Relaxed structures from a DFT study of an O vacancy near the interface of amorphous Al2O3 on amorphous InGaZn4O7

They can include metastable forms and reference structures, such as a clean host or a free molecule. Learned potentials proposed many of the starting structures, and made any amorphous part.

A periodic cell (Al104Ga22In22O309Zn88), relaxed in HSE06:
545
Lattice="11 11 0 -11 11 0 0 0 25.5228" pbc="T T T"
Zn 3.567 4.387 0.045
Al -7.382 12.346 0.025
Al 3.619 12.348 0.015
Zn 3.569 15.386 0.037
O -5.49 14.872 0.143
O 5.512 14.874 0.147
Zn 0.554 1.338 0.192
O -2.44 7.759 0.16
Zn 0.559 12.35 0.18
O -2.433 18.759 0.162
Al -0.313 4.579 0.338
Al -0.31 15.584 0.325
Zn 2.219 6.995 0.396
Zn -0.491 7.903 0.439
Zn -5.912 8.634 0.37
Zn 5.092 8.639 0.377
Zn 2.227 17.982 0.373
Zn -0.483 18.901 0.435
Ga -4.366 11.494 0.498
Ga 6.638 11.494 0.496
O -4.004 9.726 0.566
O 7.003 9.726 0.566
In -3.43 5.817 0.669
In -3.425 16.815 0.666
O -7.8 8.849 0.76
O 3.202 8.858 0.764
O 2.996 5.611 1.414
O -4.992 7.204 1.406
O 6.011 7.201 1.404
Zn -2.386 13.29 1.406
Zn 8.614 13.288 1.416
O 3.001 16.611 1.412
O -7.043 12.852 1.682
O 3.956 12.864 1.669
O -0.572 1.542 1.812
O -0.57 12.554 1.799
O -3.238 3.972 2.047
O -3.236 14.97 2.039
O -0.13 4.466 2.117
O 0.884 7.597 2.08
In -3.257 8.443 2.111
In 7.751 8.437 2.108
O -4.132 12.355 2.098
O 6.863 12.358 2.095
O -0.126 15.468 2.104
O 0.885 18.592 2.077
In -5.279 14.189 2.256
In 5.715 14.195 2.259
Zn 4.47 6.513 2.369
Zn 4.467 17.517 2.375
O -2.357 6.571 2.526
O -2.354 17.562 2.524
Zn 1.369 5.68 2.577
Zn -8.615 8.89 2.609
Zn 2.385 8.902 2.61
Zn 1.375 16.678 2.572
Zn -0.299 10.892 2.75
Zn 10.712 10.883 2.772
O -1.453 9.343 2.928
O -1.45 20.329 2.945
O -9.31 10.676 3.022
O 1.683 10.691 3.008
Ga -7.931 11.958 3.049
Ga 3.068 11.971 3.032
Zn 0.333 2.777 3.157
Zn 0.333 13.782 3.154
O -6.117 15.867 3.292
O 4.879 15.872 3.303
Zn -0.488 7.695 3.531
Zn -0.478 18.682 3.53
In -2.066 4.814 3.627
O -7.188 7.915 3.616
O 3.809 7.912 3.603
O -4.026 9.592 3.631
O 6.977 9.574 3.63
In -2.063 15.806 3.621
O 2.175 2.427 3.806
O -6.587 11.002 3.843
O 4.406 11.004 3.82
Zn 6.322 11.632 3.841
O 2.177 13.437 3.79
Zn -4.675 11.645 3.856
O 1.968 5.457 4.445
Zn 5.295 8.948 4.418
Zn -5.708 8.966 4.435
O -5.464 13.53 4.365
O 5.521 13.527 4.36
O 1.962 16.462 4.445
In 3.457 3.847 4.629
Ga -2.34 10.018 4.583
Ga 8.665 9.99 4.596
In 3.444 14.853 4.64
O -0.802 3.371 4.692
O -0.795 14.382 4.687
Zn -5.235 5.734 4.819
O 0.958 8.411 4.845
O 10.3 11.143 4.764
O -0.711 11.167 4.751
Zn -5.221 16.715 4.812
O 0.958 19.39 4.849
O -1.037 6.322 4.997
O -1.041 17.323 5
Zn 2.625 7.298 5.059
Zn -9.918 10.343 5.099
Zn 1.078 10.373 5.06
Zn 2.633 18.296 5.076
O -3.415 5.018 5.277
O 7.694 11.423 5.324
O -3.409 15.998 5.272
O -3.311 11.43 5.357
O -4.633 7.383 5.543
O 6.375 7.368 5.534
In 0.384 4.832 5.729
Zn -6.711 11.495 5.729
Zn 4.277 11.494 5.706
In 0.383 15.831 5.735
O -2.054 8.649 5.784
O -2.064 19.645 5.836
Ga -2.852 6.88 5.885
Zn -1.569 12.57 5.903
Zn 9.427 12.569 5.86
Ga -2.848 17.849 5.885
O -6.335 15.646 6.072
O 4.654 15.659 6.08
O -5.9 9.751 6.214
O 5.096 9.751 6.181
O -8.574 11.219 6.199
O 2.414 11.22 6.186
In -4.539 14.223 6.179
In 6.45 14.247 6.154
In -0.22 7.991 6.566
In -0.209 18.969 6.576
O 1.823 3.585 6.686
O 1.821 14.583 6.673
O 3.274 7.721 6.826
O 3.266 18.72 6.849
Zn 1.496 1.678 6.923
Zn -4.339 10.796 6.92
Zn 6.652 10.804 6.875
O -5.604 12.46 7.047
O 5.396 12.464 7.031
Zn 1.512 12.666 6.994
O 8.179 13.433 7.115
Zn -5.679 8.104 7.195
Zn 5.323 8.108 7.176
O -2.799 13.457 7.155
O 0.569 6.191 7.399
Zn -8.194 9.593 7.445
Zn 2.788 9.591 7.405
O 0.57 17.174 7.416
O -0.283 1.46 7.572
O 0.795 9.4 7.61
O -0.291 12.462 7.593
O 0.803 20.417 7.573
O -2.293 6.91 7.725
O -2.29 17.842 7.719
Zn 4.696 5.129 7.94
Zn 4.675 16.111 7.969
Zn 2.324 6.81 8.206
O -4.75 15.033 8.21
O 6.248 15.033 8.199
Zn 2.324 17.81 8.248
O 6.792 9.694 8.443
Zn -1.314 2.854 8.453
Ga 1.96 3.825 8.535
O -5.407 6.764 8.537
O 5.613 6.766 8.521
O -4.179 9.681 8.486
Zn -1.293 13.859 8.54
Ga 1.97 14.835 8.523
Zn 0.049 10.832 8.629
Zn -6.768 12.196 8.58
Zn 4.219 12.182 8.552
Zn 0.072 21.835 8.627
Zn -3.705 5.669 8.728
Zn 6.938 13.296 8.714
Zn -4.004 13.343 8.79
Zn -3.677 16.609 8.801
Zn -0.752 5.752 8.878
O 3.85 10.297 8.901
O 2.571 13.133 8.922
Zn -0.735 16.721 8.937
In 8.327 8.487 9.034
O -7.155 10.317 8.95
O -8.406 13.16 9.002
O 3.123 5.125 9.1
O 3.118 16.116 9.133
O -2.214 4.49 9.213
In -2.643 8.501 9.17
O 0.387 4.037 9.425
O 0.407 15.01 9.437
O -2.195 15.467 9.363
O -1.451 10.117 9.75
O 9.502 10.096 9.653
O 2.387 7.715 9.867
O 5.671 12.387 9.928
O 2.432 18.714 9.899
O -5.319 12.411 9.956
O 8.557 13.042 10.045
Zn -5.283 10.239 10.089
Zn 5.711 10.243 10.056
O -2.427 13.036 10.103
O -0.608 7.093 10.284
O -9.852 10.959 10.285
O 1.205 10.989 10.252
O -0.497 18.105 10.28
O -3.458 7.08 10.446
Zn -5.459 7.291 10.399
Zn 5.571 7.3 10.372
O -3.436 18.117 10.398
In 2.87 9.618 10.649
In -8.149 9.627 10.704
Ga 8.533 11.336 10.717
Ga -2.432 11.361 10.826
Ga -2.619 3.74 10.884
Ga 1.043 7.289 10.985
In -8.884 12.684 11.008
In 2.165 12.713 10.991
Zn 3.531 5.165 11.07
Ga -2.56 14.689 11.106
Ga 1.139 18.24 11.075
O 4.777 8.856 11.212
Zn 3.474 16.093 11.194
O -6.232 8.858 11.255
Zn -0.257 20.872 11.329
Zn 0.348 4.391 11.368
Zn -0.141 10.069 11.383
O -3.807 10.366 11.387
O 7.149 10.427 11.383
Ga 5.413 13.414 11.408
Ga -5.56 13.471 11.406
O 6.634 14.816 11.412
O -4.374 14.899 11.376
Zn 0.404 15.401 11.391
O 3.735 14.173 11.571
O -7.233 14.278 11.671
Zn -1.985 17.963 11.69
O -1.479 4.857 11.81
Zn -2.042 6.9 11.802
O 3.458 11.294 11.844
O -6.068 6.136 11.941
O 4.953 6.163 11.93
O -7.563 11.345 11.881
O -1.398 15.945 11.868
O 1.676 5.783 11.997
O 1.168 8.801 12.022
O 1.202 19.801 12.044
O 9.719 11.338 12.119
O 1.728 16.754 12.086
O 0.68 2.649 12.171
O -1.249 11.375 12.24
O 0.703 13.639 12.16
O -1.579 19.633 12.666
Zn -4.613 5.236 12.784
Zn -4.506 16.326 12.757
Zn 4.799 7.902 12.94
O -1.628 8.503 12.864
O -2.552 13.653 12.932
Ga -0.823 1.813 13.031
Zn -6.266 7.857 12.964
Zn -3.201 9.618 13.044
Zn 7.781 9.62 13.014
O -5.373 12.627 13.142
Ga -0.837 12.967 13.134
O -2.458 2.692 13.152
O 5.619 12.572 13.159
Al 4.074 11.516 13.446
Al -6.917 11.623 13.473
O -3.011 17.234 13.648
Zn -1.837 4.625 13.733
O -3.05 6.115 13.655
Zn 0.087 8.614 13.679
Zn -6.825 14.45 13.742
Zn 0.055 19.582 13.691
Al 2.041 6.133 13.754
O 3.081 7.549 13.827
Zn -1.322 16.318 13.81
O 3.026 18.566 13.899
Al 2.046 17.083 14.032
O -4.673 8.325 14.115
O 6.37 8.388 14.087
Ga -3.944 13.463 14.12
Zn 1.547 13.723 14.139
Zn 4.297 14.241 14.06
Zn 1.455 2.778 14.199
Ga 7.074 13.288 14.191
O 3.156 12.666 14.294
O -7.84 12.845 14.257
O -4.928 15.098 14.314
O 2.741 15.437 14.256
O 0.268 17.689 14.279
O 2.647 4.603 14.397
O 4.208 9.983 14.391
O -6.784 10.066 14.384
O -0.427 14.783 14.407
O 6.193 14.998 14.366
O 0.118 1.296 14.457
O -0.273 3.987 14.489
O 0.591 6.805 14.548
O 0.167 12.286 14.455
O -3.787 10.643 14.623
O 7.225 10.696 14.623
O 1.266 9.68 14.849
O 1.248 20.68 14.832
Al -3.464 7.288 14.936
Al 2.842 8.882 14.944
Al -8.137 8.964 14.951
Al -3.464 18.328 14.977
Al -5.205 9.768 15.261
Al 5.799 9.796 15.253
Al -10.65 11.023 15.569
Al 0.367 11.032 15.574
O -1.941 7.849 15.849
O -3.254 12.93 15.783
O 7.794 12.865 15.864
O -2.044 18.837 15.903
Al -0.364 6.976 15.97
O 9.717 10.412 15.984
O -1.31 10.464 15.954
Al -2.904 11.232 15.986
Al 8.128 11.16 16.04
Al -5.12 15.801 16.041
O 4.372 16.675 16.02
O 1.899 17.024 16.027
O 4.256 5.698 16.058
Al -0.212 14.791 16.119
Al 5.908 15.764 16.061
Al 0.276 17.703 16.091
Al -0.18 3.899 16.195
Al 3.144 4.261 16.202
O -4.179 6.383 16.232
O 4.589 14.229 16.176
Al 2.997 15.412 16.16
O -4.321 17.424 16.192
O 1.539 3.304 16.321
O -6.348 14.252 16.25
O 1.508 14.26 16.278
O 3.04 8.23 16.566
O -7.812 8.447 16.591
O -5.642 11.166 16.585
O 5.337 11.178 16.57
O -0.831 16.444 16.626
O -0.874 5.504 16.721
O -4.597 8.903 16.705
O 6.289 8.903 16.703
O -3.577 15.222 16.948
O -3.597 4.168 16.994
Al -1.343 9.093 17.04
Al -1.273 19.946 16.984
O 0.227 8.234 17.102
O -10.1 11.577 17.058
O 0.865 11.561 17.094
Al 4.845 12.785 17.143
O 0.343 19.202 17.057
Al -6.112 12.771 17.171
O -1.163 13.922 17.245
O -1.135 2.978 17.274
Al 3.494 17.477 17.395
Al 3.579 6.509 17.51
Al 1.623 13.004 17.547
Al -3.027 13.596 17.522
Al 1.622 2.008 17.567
Al -2.446 5.329 17.634
Al 7.965 13.554 17.553
Al -2.376 16.361 17.571
O -3.241 10.998 17.732
Al -4.589 7.449 17.793
Al 6.431 7.449 17.784
O 7.728 10.937 17.764
Al 1.934 19.662 17.833
O 2.922 4.812 17.896
Al 1.837 8.607 17.855
O 3.082 15.714 17.945
Al -4.897 10.239 17.995
Al 6.063 10.23 17.993
O -7.702 12.54 17.95
O 3.282 12.516 17.951
O 6.176 13.345 18.233
O -4.784 13.366 18.234
O -5.99 6.563 18.432
O 5.061 6.517 18.48
O -3.195 17.598 18.535
O -3.229 6.596 18.585
O 2.413 18.196 18.617
O 2.407 7.185 18.657
O -1.555 9.457 18.732
O -1.491 20.419 18.681
O -8.787 10.049 18.836
O 2.208 10.012 18.812
O 1.091 13.945 18.934
O 1.102 2.95 18.955
Al -0.803 3.069 19.132
O -5.023 8.817 19.078
O 5.962 8.794 19.079
O -2.204 12.92 19.08
O 8.817 12.866 19.052
Al -0.789 14.078 19.114
O -1.819 15.579 19.121
O -1.869 4.551 19.176
Al 8.941 11.11 19.248
Al 3.322 11.309 19.246
O 5.083 11.119 19.332
O -5.897 11.152 19.326
Al -2.065 11.173 19.274
Al -7.661 11.334 19.258
Al 2.49 4.213 19.502
Al 2.514 15.191 19.503
Al -5.237 14.114 19.744
Al 5.729 14.104 19.739
O -4.564 4.699 20.068
O 1.119 5.299 20.095
Al -5.823 5.939 20.074
Al 5.205 5.924 20.138
O 0.716 8.414 20.126
Al -1.013 8.506 20.096
O 3.939 14.105 20.111
O -7.043 14.153 20.067
O -4.524 15.703 20.079
O 1.131 16.298 20.066
Al -0.981 19.506 20.08
Al -2.853 5.634 20.203
Al -2.814 16.636 20.161
O 0.743 19.414 20.153
O 10.675 11.249 20.262
O -0.332 11.267 20.267
Al 2.032 17.958 20.331
Al 2.019 6.962 20.364
Al 1.166 10.147 20.422
Al -9.819 10.151 20.427
O -1.692 7.003 20.486
O -1.677 18.008 20.466
O 3.56 5.588 20.633
Al -5.951 8.639 20.574
Al 5.039 8.638 20.582
O -3.252 10.828 20.569
O 7.753 10.802 20.561
O 3.562 16.578 20.629
O -8.551 11.424 20.787
O 2.443 11.396 20.777
Al 6.105 11.344 20.88
Al -4.9 11.36 20.896
O -0.47 14.033 20.946
O -0.47 3.01 20.953
O -7.68 8.328 20.968
O 3.308 8.328 20.981
O -5.137 7.153 21.184
O 5.86 7.163 21.21
O -5.121 13.084 21.157
O 5.901 13.068 21.151
Al 0.568 4.341 21.436
Al 0.568 15.369 21.422
O -1.478 20.191 21.648
Al -0.254 1.408 21.68
O -1.482 9.199 21.66
O -5.711 9.986 21.655
O 5.293 9.981 21.661
Al -0.258 12.435 21.677
Al -6.783 13.655 21.836
Al 4.25 13.63 21.852
O 2.207 3.745 22.025
O 2.186 14.762 22.027
O -2.626 16.558 22.024
O -2.635 5.552 22.05
O 1.834 6.643 22.149
O 1.837 17.64 22.131
Al -1.978 7.293 22.215
Al -2.598 10.493 22.238
Al 8.404 10.482 22.232
Al -1.974 18.302 22.196
O -10.063 10.094 22.357
O 0.941 10.07 22.352
Al 3.281 5.339 22.52
O -1.769 12.134 22.526
O 9.23 12.123 22.521
Al 3.282 16.333 22.505
Al -8.653 11.326 22.585
Al 2.345 11.312 22.576
Al -8.018 8.062 22.741
Al 2.979 8.068 22.759
O 3.953 12.139 22.756
O -7.049 12.159 22.755
O -6.287 15.098 22.797
O 4.714 15.082 22.807
O 1.068 1.626 22.926
O 1.072 12.617 22.915
O -0.216 4.806 22.96
O -3.374 7.944 23.007
O 7.633 7.944 23.01
O -4.173 11.333 22.969
O 6.833 11.321 22.976
O -0.218 15.824 22.951
O -6.785 6.821 23.146
Al -5.025 7.214 23.087
Al 5.977 7.222 23.103
O 4.212 6.824 23.16
O -0.559 7.493 23.27
Al -2.046 15.591 23.34
O -0.557 18.497 23.26
Al -2.045 4.575 23.354
Al -0.389 9.31 23.377
Al -5.941 10.556 23.384
Al 5.064 10.554 23.385
O -3.447 14.387 23.384
O 7.555 14.376 23.392
Al -0.383 20.309 23.375
O -7.747 9.845 23.465
O 3.252 9.839 23.473
Al -3.112 12.669 23.542
Al 7.894 12.656 23.544
Al 0.824 17.358 23.649
Al 0.822 6.354 23.665
Al 1.647 3.265 23.774
Al 1.648 14.271 23.759
O 8.965 9.949 23.893
O -2.043 9.953 23.897
Al -4.962 15.218 23.993
Al 6.04 15.216 23.997
O 2.268 5.08 24.072
O -5.255 8.867 24.079
O 5.748 8.866 24.085
O 2.276 16.088 24.071
O -4.464 5.876 24.207
O 1.941 7.862 24.224
O -4.46 16.876 24.207
O 1.944 18.866 24.208
Al -3.304 8.89 24.558
Al 7.705 8.89 24.559
O -7.979 13.738 24.749
O 3.021 13.737 24.736
Al -8.881 9.569 24.992
Al 2.116 9.572 24.998
O 0.394 3.164 25.09
O -1.924 4.735 25.123
O 0.296 9.533 25.076
O -5.958 11.407 25.065
O 5.046 11.407 25.065
O 0.394 14.169 25.073
O -1.922 15.741 25.112
O 0.3 20.53 25.075
O -3.004 12.472 25.258
O 8.008 12.466 25.262
O 0.338 6.148 25.419
O 0.344 17.152 25.408
O -8.829 11.324 25.459
O 2.171 11.327 25.461
